Relaxed point defects in CsK2Au3Sb2 (R-3m)

Each is one defect in a periodic cell, named by the atoms that it adds and removes. Nearby atoms may have rearranged, and its site needn't be the most stable one. Unless it was free, the lattice is the bulk crystal's, which may come from another functional.

One interstitial Na atom (Au18Cs6K12NaSb12, atomic moments summing to 0.4 μB), relaxed in r2SCAN+rVV10:
49
Lattice="-3.1471 -9.085 7.2478 -9.4414 1.817 7.2478 -9.4414 -1.817 -7.2478" pbc="T T T"
Au -9.385 -3.584 -3.647
K -12.55 -3.566 -1.923
K -6.287 -3.557 -1.801
Sb -12.534 -7.277 -1.718
Sb -9.428 -1.781 -1.688
Sb -15.751 -1.712 -1.69
Cs -9.489 -5.414 0.013
Cs -12.593 -0.035 0.052
Sb -9.412 -9.073 1.628
Sb -12.683 -3.651 1.623
Sb -6.34 -3.598 1.74
K -12.49 -7.293 1.846
K -9.521 -1.832 1.825
K -3.113 -1.752 1.866
K -15.72 -1.73 1.89
Na -15.436 -5.338 2.257
Au -8.125 -4.598 3.421
Au -6.29 -1.57 3.435
Au -4.577 -4.586 3.455
Au -11.106 0.811 3.526
Au -7.882 -9.976 3.632
Au -17.312 -9.921 3.597
Au -14.113 -9.937 3.591
Au -10.981 -9.945 3.622
Au -9.46 -7.296 3.625
Au -11.061 -4.565 3.569
Au -12.631 -1.75 3.575
Au -17.485 -4.377 3.928
Au -15.791 -7.508 3.984
Au -13.812 -4.218 4.237
K -6.293 -7.292 5.338
K -9.531 -1.779 5.308
K -18.908 -7.243 5.385
K -12.612 -7.24 5.378
Sb -9.527 -5.473 5.581
Sb -15.744 -5.435 5.634
Sb -12.611 0.025 5.611
Cs -6.33 -3.606 6.366
Cs -3.152 -9.066 7.225
Cs -9.453 -9.041 7.229
Cs -12.54 -3.577 7.411
Sb -12.657 -7.29 8.878
Sb -6.264 -7.131 8.904
Sb -9.33 -1.818 8.897
K -9.456 -5.455 9.134
K -15.765 -5.446 9.135
Au -11.069 -8.143 10.837
Au -12.602 -5.484 10.829
Au -10.974 -2.726 10.821

One interstitial O atom (Au18Cs6K12OSb12, charge -2), relaxed in r2SCAN+rVV10:
49
Lattice="-3.1471 -9.085 7.2478 -9.4414 1.817 7.2478 -9.4414 -1.817 -7.2478" pbc="T T T"
Au -7.99 -1.12 -3.706
Au -9.426 -3.641 -3.586
Au -4.727 -0.921 -3.561
Au -10.78 -6.129 -3.028
K -6.349 -3.635 -1.926
K -12.564 -3.643 -1.76
Sb -15.594 -1.741 -1.761
Sb -12.716 -7.394 -1.559
Sb -9.477 -1.812 -1.532
Cs -18.772 -0.179 -0.004
Cs -9.427 -5.423 0.146
Cs -6.276 0.007 0.078
Sb -15.591 -8.99 1.644
Sb -9.472 -9.137 1.743
Sb -6.26 -3.658 1.684
Sb -12.655 -3.631 1.75
K -15.802 -1.864 1.768
K -12.56 -7.266 1.903
K -9.444 -1.832 1.951
K -3.076 -1.808 2.017
Au -17.142 -9.895 3.62
Au -15.718 -7.2 3.649
Au -7.87 -4.558 3.624
Au -14.365 -4.53 3.59
Au -6.221 -1.821 3.631
Au -14.12 -9.975 3.676
Au -9.423 -7.313 3.674
Au -17.328 -4.516 3.664
Au -11.044 -4.507 3.678
Au -4.694 -4.54 3.692
Au -12.602 -1.802 3.687
Au -11.036 0.916 3.663
K -9.374 -1.785 5.336
K -12.594 -7.269 5.376
K -6.327 -7.266 5.436
K -18.889 -7.209 5.455
Sb -9.442 -5.451 5.597
Sb -15.767 -5.456 5.71
Sb -12.581 0.009 5.655
Cs -15.745 -9.079 7.25
Cs -6.389 -3.477 7.247
Cs -12.584 -3.636 7.279
O -8.181 -1.123 7.475
Sb -12.61 -7.28 8.929
Sb -9.414 -1.785 8.938
K -15.739 -5.475 9.211
K -9.438 -5.401 9.236
Au -10.975 -8.14 10.869
Au -12.623 -5.524 10.968

One interstitial O atom (Au18Cs6K12OSb12), loosely relaxed in r2SCAN+rVV10:
49
Lattice="-3.1471 -9.085 7.2478 -9.4414 1.817 7.2478 -9.4414 -1.817 -7.2478" pbc="T T T"
Au -9.451 -3.677 -3.558
Au -10.932 -0.929 -3.62
Au -7.871 -0.916 -3.623
K -12.538 -3.668 -1.883
K -6.261 -3.658 -1.896
Sb -15.645 -1.773 -1.644
Sb -9.406 -1.831 -1.624
Sb -12.703 -7.342 -1.547
Cs -9.441 -5.465 0.007
Cs -15.817 -5.291 0.005
Cs -18.771 -0.174 0.003
Cs -12.546 0.007 0.047
Sb -9.441 -9.104 1.672
Sb -6.283 -3.655 1.677
Sb -12.59 -3.633 1.673
K -12.594 -7.28 1.921
K -15.811 -1.876 1.885
K -3.098 -1.868 1.868
K -9.408 -1.822 1.942
Au -5.103 0.701 3.012
Au -9.431 -7.267 3.614
Au -15.703 -7.216 3.648
Au -11.01 -4.549 3.622
Au -12.588 -1.817 3.626
Au -6.175 -1.813 3.627
Au -14.149 0.89 3.618
Au -17.305 -4.57 3.682
Au -4.746 -4.564 3.685
Au -1.7 -4.629 3.701
Au -14.132 -4.546 3.653
Au -7.836 -4.482 3.686
Au -10.93 0.885 3.694
K -12.577 -7.259 5.379
K -6.31 -7.284 5.443
K -18.871 -7.218 5.356
K -9.415 -1.813 5.448
Sb -9.434 -5.453 5.577
Sb -15.694 -5.436 5.638
Sb -12.573 -0.001 5.586
O -7.527 -0.737 6.859
Cs -9.476 -9.121 7.063
Cs -12.582 -3.638 7.267
Sb -12.592 -7.262 8.926
Sb -6.263 -7.261 9.015
Sb -9.539 -1.907 9.048
K -9.448 -5.421 9.102
K -15.735 -5.466 9.194
Au -10.957 -8.095 10.882
Au -12.612 -5.48 10.938

One interstitial O atom (Au18Cs6K12OSb12, charge -1, atomic moments summing to 0.5 μB), relaxed in r2SCAN+rVV10:
49
Lattice="-3.1471 -9.085 7.2478 -9.4414 1.817 7.2478 -9.4414 -1.817 -7.2478" pbc="T T T"
Au -9.479 -3.662 -3.569
Au -10.961 -0.914 -3.637
Au -7.867 -0.91 -3.596
K -12.6 -3.661 -1.92
K -6.269 -3.639 -1.893
Sb -12.711 -7.361 -1.567
Sb -15.716 -1.822 -1.644
Sb -9.441 -1.822 -1.627
O -16.984 -2.536 -0.26
Cs -6.316 -0.032 -0.12
Cs -9.449 -5.465 0
Cs -15.826 -5.287 0.031
Cs -18.779 -0.17 0.027
Cs -12.569 -0.002 0.034
Sb -6.256 -3.65 1.634
Sb -9.443 -9.097 1.684
Sb -12.592 -3.641 1.664
K -3.13 -1.833 1.843
K -12.571 -7.274 1.89
K -15.804 -1.86 1.929
K -9.397 -1.83 1.966
Au -4.996 0.69 3.063
Au -9.442 -7.258 3.626
Au -15.698 -7.208 3.618
Au -11.013 -4.542 3.627
Au -12.579 -1.825 3.625
Au -6.26 -1.813 3.635
Au -14.15 0.89 3.629
Au -17.326 -4.579 3.69
Au -4.746 -4.574 3.656
Au -1.714 -4.643 3.696
Au -14.127 -4.545 3.661
Au -7.774 -4.426 3.711
Au -10.886 0.895 3.681
K -18.88 -7.277 5.34
K -12.572 -7.255 5.358
K -6.306 -7.282 5.421
K -9.386 -1.789 5.491
Sb -15.698 -5.444 5.635
Sb -9.41 -5.427 5.561
Sb -12.545 0.003 5.565
Cs -12.573 -3.643 7.284
Sb -12.569 -7.268 8.882
Sb -6.199 -7.202 8.93
K -9.44 -5.472 9.105
Sb -9.558 -1.911 9.057
K -15.727 -5.466 9.186
Au -10.974 -8.17 10.88
Au -12.603 -5.51 10.92

One interstitial C atom (Au18CCs6K12Sb12, charge +2, atomic moments summing to 1 μB), loosely relaxed in r2SCAN+rVV10:
49
Lattice="-3.1471 -9.085 7.2478 -9.4414 1.817 7.2478 -9.4414 -1.817 -7.2478" pbc="T T T"
Au -9.32 -3.612 -3.749
Au -7.878 -0.965 -3.718
Au -10.995 -0.915 -3.624
Au -10.458 -6.052 -3.042
K -12.673 -3.526 -1.878
Sb -12.443 -7.208 -1.806
K -6.263 -3.64 -1.825
Sb -9.423 -1.89 -1.72
Sb -15.965 -1.934 -1.392
Cs -12.673 -10.763 0.008
Cs -15.63 -5.616 0
C -17.287 -2.764 0.003
Cs -12.574 -0.008 0.028
Cs -9.375 -5.423 0.229
Sb -9.424 -9.074 1.648
Sb -12.571 -3.66 1.678
Sb -6.296 -3.569 1.729
K -12.598 -7.297 1.848
K -9.451 -1.83 1.834
K -3.047 -1.94 1.886
K -15.542 -1.719 2.047
Au -5.265 0.595 3.054
Au -17.203 -4.489 3.528
Au -7.827 -9.922 3.624
Au -9.432 -7.286 3.629
Au -14.203 -4.559 3.571
Au -11.03 -4.638 3.623
Au -4.725 -4.542 3.637
Au -12.581 -1.829 3.627
Au -15.729 -7.275 3.663
Au -7.839 -4.503 3.725
Au -7.964 0.828 3.728
Au -10.959 0.903 3.682
Au -6.392 -1.851 3.76
K -9.618 -1.943 5.211
K -12.594 -7.291 5.342
K -18.829 -7.399 5.364
K -6.268 -7.262 5.413
Sb -9.439 -5.489 5.602
Sb -15.764 -5.426 5.577
Sb -12.59 0.003 5.575
Cs -9.488 -9.131 7.03
Cs -12.587 -3.641 7.227
Sb -9.199 -1.717 8.652
Sb -12.546 -7.305 8.928
Sb -6.424 -7.343 9.064
K -9.483 -5.332 9.133
K -15.717 -5.44 9.164
Au -12.581 -5.456 10.839

One interstitial C atom (Au18CCs6K12Sb12, charge +4), relaxed in r2SCAN+rVV10:
49
Lattice="-3.1471 -9.085 7.2478 -9.4414 1.817 7.2478 -9.4414 -1.817 -7.2478" pbc="T T T"
Au -9.267 -3.595 -3.769
Au -7.903 -0.98 -3.749
Au -10.465 -5.983 -3.042
K -12.705 -3.544 -1.875
Sb -12.385 -7.234 -1.83
K -6.229 -3.586 -1.801
Sb -9.441 -1.92 -1.742
Sb -16.002 -1.959 -1.316
Cs -12.724 -10.689 0.016
Cs -15.588 -5.666 -0.015
Cs -12.558 -0.009 0.084
Cs -9.367 -5.419 0.249
Sb -9.437 -9.074 1.647
Sb -12.579 -3.653 1.722
Sb -6.249 -3.561 1.782
K -9.485 -1.882 1.811
K -12.574 -7.273 1.853
K -3.028 -1.927 1.884
K -15.511 -1.681 2.084
Au -5.268 0.549 3.058
Au -4.631 -4.7 3.501
Au -14.281 -4.574 3.513
Au -7.84 -9.9 3.64
Au -9.429 -7.296 3.637
Au -10.993 -4.683 3.592
Au -17.215 -4.34 3.578
Au -12.586 -1.753 3.592
Au -14.18 -9.909 3.722
Au -6.517 -1.82 3.739
Au -7.963 0.717 3.704
Au -10.909 0.9 3.727
Au -15.644 -7.366 3.788
Au -7.823 -4.478 3.755
K -9.679 -1.98 5.175
K -12.549 -7.265 5.346
K -18.829 -7.427 5.357
K -6.277 -7.266 5.406
Sb -15.826 -5.419 5.545
Sb -9.415 -5.499 5.611
Sb -12.583 0.038 5.585
Cs -9.482 -9.136 7.019
Cs -12.606 -3.662 7.125
C -7.877 -0.918 7.254
Sb -9.18 -1.694 8.592
Sb -12.497 -7.34 8.954
Sb -6.453 -7.345 9.097
K -9.469 -5.313 9.146
K -15.743 -5.485 9.157
Au -12.624 -5.414 10.74

One interstitial C atom (Au18CCs6K12Sb12, charge -2), loosely relaxed in r2SCAN+rVV10:
49
Lattice="-3.1471 -9.085 7.2478 -9.4414 1.817 7.2478 -9.4414 -1.817 -7.2478" pbc="T T T"
Au -9.468 -3.431 -4.014
C -9.453 -1.681 -2.895
K -12.286 -3.499 -1.902
K -6.581 -3.517 -1.919
Sb -15.673 -1.832 -1.613
Sb -12.581 -7.218 -1.521
Sb -9.424 -1.909 -0.736
Cs -12.576 -10.86 -0.029
Cs -15.714 -5.429 0.004
Cs -12.534 -0.014 -0.014
Cs -6.318 -0.035 -0.005
Cs -9.409 -5.51 0.059
Sb -9.211 -9.019 1.565
Sb -6.275 -3.662 1.728
Sb -12.592 -3.616 1.667
K -12.597 -7.202 1.944
K -15.73 -1.829 1.887
K -3.172 -1.822 1.89
K -9.444 -1.8 2.321
Au -14.16 -9.93 3.294
Au -11.046 -9.938 3.287
Au -15.757 -7.279 3.601
Au -9.387 -7.282 3.589
Au -17.236 -4.616 3.581
Au -14.188 -4.539 3.611
Au -14.097 0.877 3.588
Au -11.077 -4.558 3.664
Au -7.839 -4.573 3.696
Au -4.694 -4.524 3.708
Au -12.641 -1.834 3.662
Au -6.218 -1.849 3.694
Au -7.851 0.929 3.726
K -6.317 -7.261 5.349
K -18.85 -7.231 5.343
K -12.58 -7.67 5.414
K -9.424 -1.844 5.515
Sb -15.694 -5.495 5.612
Sb -9.49 -5.494 5.582
Sb -12.614 -0.028 5.635
Cs -12.639 -3.684 7.176
Sb -6.529 -7.171 8.794
Sb -9.484 -1.983 8.937
Sb -12.581 -7.232 9.028
K -9.524 -5.46 9.113
K -15.645 -5.42 9.129
Au -7.937 -8.178 10.816
Au -11.103 -2.805 10.858
Au -14.141 -8.136 10.997
Au -12.6 -5.386 10.958

One interstitial C atom (Au18CCs6K12Sb12, charge -1, atomic moments summing to 0.5 μB), loosely relaxed in r2SCAN+rVV10:
49
Lattice="-3.1471 -9.085 7.2478 -9.4414 1.817 7.2478 -9.4414 -1.817 -7.2478" pbc="T T T"
Au -9.481 -3.405 -3.972
C -9.43 -1.625 -2.861
K -12.383 -3.515 -1.905
K -6.495 -3.53 -1.904
Sb -12.574 -7.244 -1.576
Sb -15.683 -1.822 -1.628
Sb -9.46 -1.938 -0.771
Cs -15.709 -5.428 -0.006
Cs -12.563 -0.002 0.028
Cs -6.295 -0.019 0.018
Cs -9.422 -5.512 0.066
Sb -9.229 -9.006 1.559
Sb -6.286 -3.658 1.725
Sb -12.598 -3.639 1.681
K -12.599 -7.235 1.898
K -15.716 -1.839 1.882
K -3.187 -1.838 1.871
K -9.455 -1.823 2.354
Au -14.173 -9.983 3.29
Au -10.999 -9.958 3.307
Au -15.741 -7.282 3.616
Au -9.406 -7.285 3.603
Au -17.244 -4.605 3.612
Au -14.17 -4.569 3.635
Au -14.114 0.903 3.598
Au -11.079 -4.59 3.668
Au -7.848 -4.581 3.689
Au -4.692 -4.528 3.682
Au -12.651 -1.847 3.666
Au -6.236 -1.842 3.687
Au -7.849 0.925 3.696
K -18.853 -7.237 5.337
K -12.58 -7.565 5.367
K -6.312 -7.26 5.35
K -9.431 -1.838 5.536
Sb -15.704 -5.496 5.621
Sb -9.482 -5.497 5.593
Sb -12.62 -0.021 5.616
Cs -12.631 -3.668 7.197
Sb -6.496 -7.172 8.809
Sb -12.588 -7.264 8.993
Sb -9.449 -1.915 8.966
K -15.648 -5.417 9.139
K -9.514 -5.439 9.119
Au -7.916 -8.163 10.835
Au -12.588 -5.414 10.925
Au -11.069 -2.784 10.864
Au -14.161 -8.141 10.964
Cs -12.572 -7.234 14.435

One interstitial C atom (Au18CCs6K12Sb12, charge +1, atomic moments summing to 0.5 μB), loosely relaxed in r2SCAN+rVV10:
49
Lattice="-3.1471 -9.085 7.2478 -9.4414 1.817 7.2478 -9.4414 -1.817 -7.2478" pbc="T T T"
Au -10.981 -6.239 -3.516
Au -9.443 -3.524 -3.435
C -9.454 -1.392 -2.863
K -6.227 -3.657 -1.879
K -12.657 -3.638 -1.868
Sb -12.582 -7.294 -1.703
Sb -15.752 -1.836 -1.639
Sb -9.455 -2.23 -0.972
Cs -12.548 -0.043 -0.031
Cs -6.34 -0.049 -0.023
Cs -9.404 -5.678 0.097
Sb -9.204 -9.062 1.577
Sb -6.348 -3.654 1.685
Sb -12.557 -3.63 1.656
K -12.605 -7.206 1.808
Sb -18.844 -3.465 1.817
K -15.654 -1.798 1.883
K -3.221 -1.795 1.892
K -9.447 -1.845 2.292
Au -14.211 -9.814 3.339
Au -11.01 -9.831 3.314
Au -9.413 -7.319 3.634
Au -15.76 -7.24 3.56
Au -7.902 -4.616 3.626
Au -4.734 -4.528 3.633
Au -14.069 0.894 3.619
Au -4.841 0.893 3.575
Au -14.087 -4.56 3.652
Au -11.057 -4.59 3.66
Au -17.259 -4.522 3.677
Au -12.585 -1.855 3.67
Au -6.3 -1.862 3.674
Au -10.995 0.9 3.664
Au -7.883 0.908 3.658
K -12.578 -7.411 5.331
K -18.843 -7.293 5.326
K -6.299 -7.277 5.326
Sb -15.669 -5.495 5.58
Sb -9.475 -5.5 5.594
K -9.44 -1.83 5.551
Sb -12.562 -0.021 5.617
Cs -3.145 -9.027 7.205
Cs -6.301 -3.627 7.245
Cs -12.588 -3.644 7.279
Sb -6.555 -7.201 8.813
Sb -12.592 -7.334 8.907
K -15.631 -5.437 9.125
K -9.559 -5.361 9.137
Au -12.58 -5.494 10.862

One interstitial C atom (Au48CCs16K32Sb32), relaxed in r2SCAN+rVV10:
129
Lattice="12.5886 -7.268 -7.2478 0 14.536 -7.2478 12.5886 7.268 7.2478" pbc="T T T"
Sb 12.585 3.812 -12.726
Au 10.937 8.361 -11.233
Au 14.196 8.358 -11.24
Au 11.015 2.845 -10.803
Au 14.158 2.846 -10.803
Au 12.583 5.602 -10.739
C 12.567 7.761 -10.191
K 12.578 10.71 -9.194
K 12.584 0.047 -9.127
K 9.408 5.522 -9.125
K 15.752 5.521 -9.11
K 6.28 10.906 -9.148
K 18.887 10.896 -9.145
Sb 12.589 -3.579 -8.928
Sb 9.429 1.867 -8.913
Sb 15.741 1.866 -8.914
Sb 6.254 7.279 -8.921
Sb 18.91 7.275 -8.911
Sb 3.147 12.73 -8.904
Sb 9.446 12.683 -8.941
Sb 15.716 12.674 -8.938
Sb 22.023 12.726 -8.903
Sb 12.579 6.884 -8.266
Cs 9.464 9.033 -7.298
Cs 15.703 9.027 -7.282
Cs 12.583 14.488 -7.278
Cs 6.286 3.645 -7.238
Cs 18.887 3.638 -7.226
Cs 3.139 9.118 -7.215
Cs 22.033 9.113 -7.212
Cs 12.583 3.507 -7.114
Sb 12.583 -0.017 -5.578
Sb 9.43 5.427 -5.555
Sb 6.318 10.883 -5.584
Sb 12.582 10.869 -5.576
Sb 18.851 10.88 -5.586
Sb 15.734 5.423 -5.542
K 12.58 -3.589 -5.436
K 6.31 7.259 -5.357
K 9.454 12.685 -5.369
K 15.712 12.694 -5.37
K 3.217 12.776 -5.364
K 21.954 12.779 -5.37
K 9.418 1.801 -5.343
K 15.75 1.798 -5.34
K 18.862 7.255 -5.35
K 12.586 7.247 -5.055
Au 15.785 -3.654 -3.678
Au 9.379 -3.626 -3.697
Au 4.85 15.466 -3.692
Au 20.312 15.466 -3.705
Au 7.858 -0.93 -3.641
Au 11.018 -0.94 -3.631
Au 14.146 -0.946 -3.629
Au 17.302 -0.945 -3.638
Au 20.465 -0.9 -3.617
Au 6.285 1.829 -3.607
Au 12.576 1.794 -3.6
Au 18.881 1.818 -3.605
Au 7.84 4.539 -3.604
Au 10.978 4.521 -3.58
Au 14.174 4.504 -3.586
Au 17.332 4.531 -3.602
Au 1.568 4.591 -3.636
Au 4.713 4.569 -3.613
Au 20.457 4.563 -3.609
Au 23.606 4.587 -3.635
Au 3.142 7.315 -3.633
Au 9.422 7.254 -3.599
Au 15.75 7.253 -3.591
Au 22.032 7.314 -3.631
Au 4.727 10.016 -3.63
Au 7.882 9.986 -3.62
Au 11.017 10.001 -3.594
Au 14.149 10.004 -3.593
Au 17.285 9.992 -3.621
Au 20.444 10.013 -3.632
Au 6.325 12.711 -3.621
Au 12.582 12.712 -3.618
Au 18.845 12.712 -3.63
Au 7.92 15.43 -3.611
Au 11.032 15.437 -3.607
Au 14.135 15.441 -3.606
Au 17.246 15.443 -3.62
Au 9.469 18.161 -3.61
Au 15.694 18.166 -3.612
K 3.146 1.838 -1.935
K 9.42 1.816 -1.891
K 15.735 1.805 -1.892
K 22.029 1.836 -1.943
K 6.297 7.285 -1.891
K 18.874 7.285 -1.89
K 9.453 12.723 -1.883
K 15.716 12.73 -1.888
K 12.583 7.273 -1.786
K 12.586 18.192 -1.841
Sb 6.259 3.644 -1.64
Sb 12.576 3.624 -1.644
Sb 18.91 3.635 -1.639
Sb 9.442 9.094 -1.647
Sb 15.728 9.099 -1.647
Sb 12.584 14.535 -1.639
Cs 18.796 -0.025 -0.056
Cs 6.359 -0.02 -0.05
Cs 9.436 5.45 -0.006
Cs 3.168 5.476 -0.015
Cs 15.729 5.452 -0.018
Cs 21.998 5.494 -0.03
Cs 12.582 10.922 0.025
Sb 3.435 1.892 1.51
Sb 21.719 1.907 1.501
Sb 9.48 1.799 1.671
Sb 15.677 1.804 1.665
Sb 6.298 7.268 1.68
Sb 12.583 7.269 1.697
Sb 18.864 7.281 1.675
Sb 9.429 12.743 1.671
Sb 15.739 12.747 1.666
K 12.579 3.633 1.911
K 6.413 3.676 1.881
K 18.738 3.695 1.877
K 9.437 9.095 1.892
K 15.728 9.098 1.892
K 12.586 14.608 1.915
Au 11.009 6.362 3.641
Au 14.158 6.364 3.642
Au 17.289 6.38 3.628
Au 12.586 9.115 3.628
Cs 12.585 7.345 7.203

One interstitial Li atom (Au18Cs6K12LiSb12, charge +1), relaxed in r2SCAN+rVV10:
49
Lattice="-3.1471 -9.085 7.2478 -9.4414 1.817 7.2478 -9.4414 -1.817 -7.2478" pbc="T T T"
Au -9.432 -3.575 -3.657
K -12.561 -3.578 -1.905
K -6.295 -3.561 -1.859
Sb -12.537 -7.263 -1.707
Sb -9.447 -1.788 -1.677
Sb -15.734 -1.734 -1.705
Cs -12.607 -0.006 0.049
Cs -9.479 -5.422 0.052
Sb -9.445 -9.087 1.643
Sb -12.714 -3.669 1.662
Sb -6.302 -3.608 1.691
K -12.558 -7.285 1.854
K -9.486 -1.814 1.856
K -3.126 -1.768 1.856
K -15.756 -1.748 1.858
Li -15.614 -5.322 2.513
Au -8.001 -4.561 3.486
Au -4.603 -4.568 3.488
Au -6.282 -1.649 3.48
Au -14.14 -9.972 3.594
Au -11.017 -9.969 3.612
Au -7.875 -9.978 3.61
Au -9.453 -7.29 3.608
Au -11.038 -4.564 3.583
Au -12.645 -1.774 3.598
Au -11.04 0.886 3.574
Au -15.725 -7.458 3.859
Au -17.507 -4.378 3.878
Au -13.889 -4.372 4.012
K -6.282 -7.281 5.323
K -9.475 -1.771 5.324
K -12.578 -7.272 5.372
K -18.886 -7.241 5.364
Sb -9.476 -5.458 5.546
Sb -15.741 -5.418 5.591
Sb -12.588 0.025 5.57
Cs -6.296 -3.609 6.596
Cs -9.441 -9.051 7.222
Cs -12.547 -3.595 7.341
Sb -12.626 -7.265 8.879
Sb -6.277 -7.165 8.891
Sb -9.366 -1.808 8.888
K -15.755 -5.44 9.13
K -9.456 -5.442 9.109
Au -11.042 -8.139 10.835
Au -7.874 -8.121 10.831
Au -12.584 -5.453 10.834
Au -10.989 -2.709 10.836
Cs -12.586 -7.241 14.454

One interstitial Li atom (Au18Cs6K12LiSb12, charge -1), relaxed in r2SCAN+rVV10:
49
Lattice="-3.1471 -9.085 7.2478 -9.4414 1.817 7.2478 -9.4414 -1.817 -7.2478" pbc="T T T"
Au -9.407 -3.565 -3.701
K -12.577 -3.581 -1.99
Sb -12.581 -7.245 -1.798
K -6.345 -3.582 -1.84
Sb -9.468 -1.756 -1.748
Sb -15.736 -1.748 -1.726
Cs -9.512 -5.408 -0.058
Cs -12.606 -0.047 -0.045
Sb -12.67 -3.657 1.479
Sb -9.435 -9.048 1.582
Sb -6.437 -3.614 1.686
K -12.545 -7.304 1.78
K -9.582 -1.859 1.759
K -3.181 -1.77 1.832
K -15.689 -1.723 1.85
Li -14.786 -4.96 2.89
Au -11.211 0.709 3.43
Au -14.18 -9.951 3.53
Au -8.17 -4.557 3.463
Au -11.131 -4.535 3.535
Au -12.609 -1.844 3.544
Au -6.335 -1.709 3.529
Au -7.927 -9.967 3.61
Au -17.298 -9.913 3.58
Au -11.004 -9.942 3.568
Au -15.794 -7.334 3.613
Au -9.517 -7.269 3.593
Au -20.348 -4.497 3.609
Au -17.305 -4.487 3.629
Au -4.785 -4.48 3.583
Au -13.604 -4.067 4.823
K -18.96 -7.275 5.329
K -6.344 -7.269 5.254
K -9.6 -1.838 5.253
K -12.647 -7.221 5.359
Sb -15.839 -5.55 5.574
Sb -9.572 -5.463 5.572
Sb -12.673 -0.004 5.577
Cs -6.376 -3.631 6.825
Cs -9.502 -9.061 7.197
Cs -12.514 -3.541 7.732
Sb -6.308 -7.228 8.794
Sb -12.683 -7.33 8.887
Sb -9.345 -1.766 8.853
K -15.799 -5.457 9.068
K -9.443 -5.453 9.094
Au -11.057 -8.186 10.807
Au -12.621 -5.526 10.843
Cs -12.616 -7.276 14.394

One interstitial Li atom (Au18Cs6K12LiSb12, charge -3), relaxed in r2SCAN+rVV10:
49
Lattice="-3.1471 -9.085 7.2478 -9.4414 1.817 7.2478 -9.4414 -1.817 -7.2478" pbc="T T T"
Au -9.44 -3.639 -3.784
Au -4.788 -0.921 -3.624
Au -10.625 -6.165 -3.112
K -12.554 -3.633 -1.958
K -6.387 -3.662 -1.896
Sb -9.476 -1.821 -1.764
Sb -15.71 -1.755 -1.748
Cs -12.612 -0.05 -0.099
Cs -9.526 -5.421 0.033
Sb -12.644 -3.647 1.493
Sb -9.424 -9.051 1.599
Sb -6.463 -3.633 1.671
K -9.588 -1.87 1.731
K -15.635 -1.688 1.749
K -12.552 -7.296 1.755
K -3.081 -1.79 1.878
Li -14.787 -4.818 2.948
Au -8.235 -4.627 3.411
Au -11.223 0.696 3.444
Au -14.149 -10.018 3.461
Au -15.785 -7.276 3.528
Au -17.339 -4.46 3.472
Au -6.27 -1.738 3.534
Au -11.019 -9.995 3.561
Au -17.229 -9.869 3.576
Au -9.533 -7.292 3.614
Au -11.15 -4.514 3.606
Au -4.825 -4.434 3.621
Au -12.62 -1.903 3.6
Au -13.553 -4.156 4.995
K -6.396 -7.304 5.247
K -9.534 -1.852 5.175
K -18.993 -7.268 5.366
K -12.681 -7.279 5.354
Sb -15.929 -5.523 5.525
Sb -3.298 -5.522 5.487
Sb -9.581 -5.51 5.615
Sb -12.684 -0.04 5.601
Cs -6.386 -3.634 6.892
Cs -9.493 -9.082 7.24
Cs -12.34 -3.472 7.911
Sb -9.118 -1.6 8.551
Sb -6.232 -7.199 8.724
Sb -12.689 -7.359 8.876
K -15.77 -5.444 9.027
K -9.397 -5.316 9.171
Au -11.022 -8.177 10.794
Au -12.659 -5.594 10.886
Cs -12.601 -7.256 14.362

One interstitial Li atom (Au18Cs6K12LiSb12, charge -2, atomic moments summing to 0.4 μB), relaxed in r2SCAN+rVV10:
49
Lattice="-3.1471 -9.085 7.2478 -9.4414 1.817 7.2478 -9.4414 -1.817 -7.2478" pbc="T T T"
Au -9.448 -3.575 -3.721
Au -4.784 -0.919 -3.652
Au -10.762 -6.247 -3.499
K -12.582 -3.592 -1.987
K -6.365 -3.617 -1.872
Sb -15.752 -1.767 -1.721
Sb -9.482 -1.767 -1.747
Cs -9.533 -5.419 -0.058
Cs -12.629 -0.042 -0.062
Sb -12.658 -3.644 1.473
Sb -9.444 -9.056 1.589
K -12.568 -7.302 1.743
Sb -6.448 -3.622 1.667
K -9.581 -1.859 1.755
K -3.18 -1.758 1.846
K -15.706 -1.732 1.797
Li -14.762 -4.89 2.931
Au -8.198 -4.583 3.433
Au -11.213 0.71 3.437
Au -14.191 -9.964 3.51
Au -11.133 -4.535 3.537
Au -12.627 -1.855 3.541
Au -6.335 -1.729 3.538
Au -11.03 -9.962 3.557
Au -17.255 -9.854 3.632
Au -15.794 -7.293 3.565
Au -9.528 -7.265 3.577
Au -17.305 -4.503 3.562
Au -4.806 -4.46 3.598
Au -13.55 -4.097 4.9
K -6.346 -7.282 5.247
K -9.59 -1.853 5.238
K -18.97 -7.274 5.348
K -12.667 -7.246 5.348
Sb -3.166 -5.438 5.443
Sb -15.865 -5.532 5.565
Sb -9.576 -5.488 5.58
Sb -12.679 -0.021 5.582
Cs -6.388 -3.638 6.879
Cs -9.5 -9.068 7.201
Cs -12.463 -3.529 7.816
Sb -6.277 -7.205 8.751
Sb -9.31 -1.716 8.768
Sb -12.686 -7.34 8.88
K -15.799 -5.456 9.056
K -9.423 -5.414 9.125
Au -11.045 -8.184 10.805
Au -12.614 -5.551 10.864
Cs -12.63 -7.27 14.39
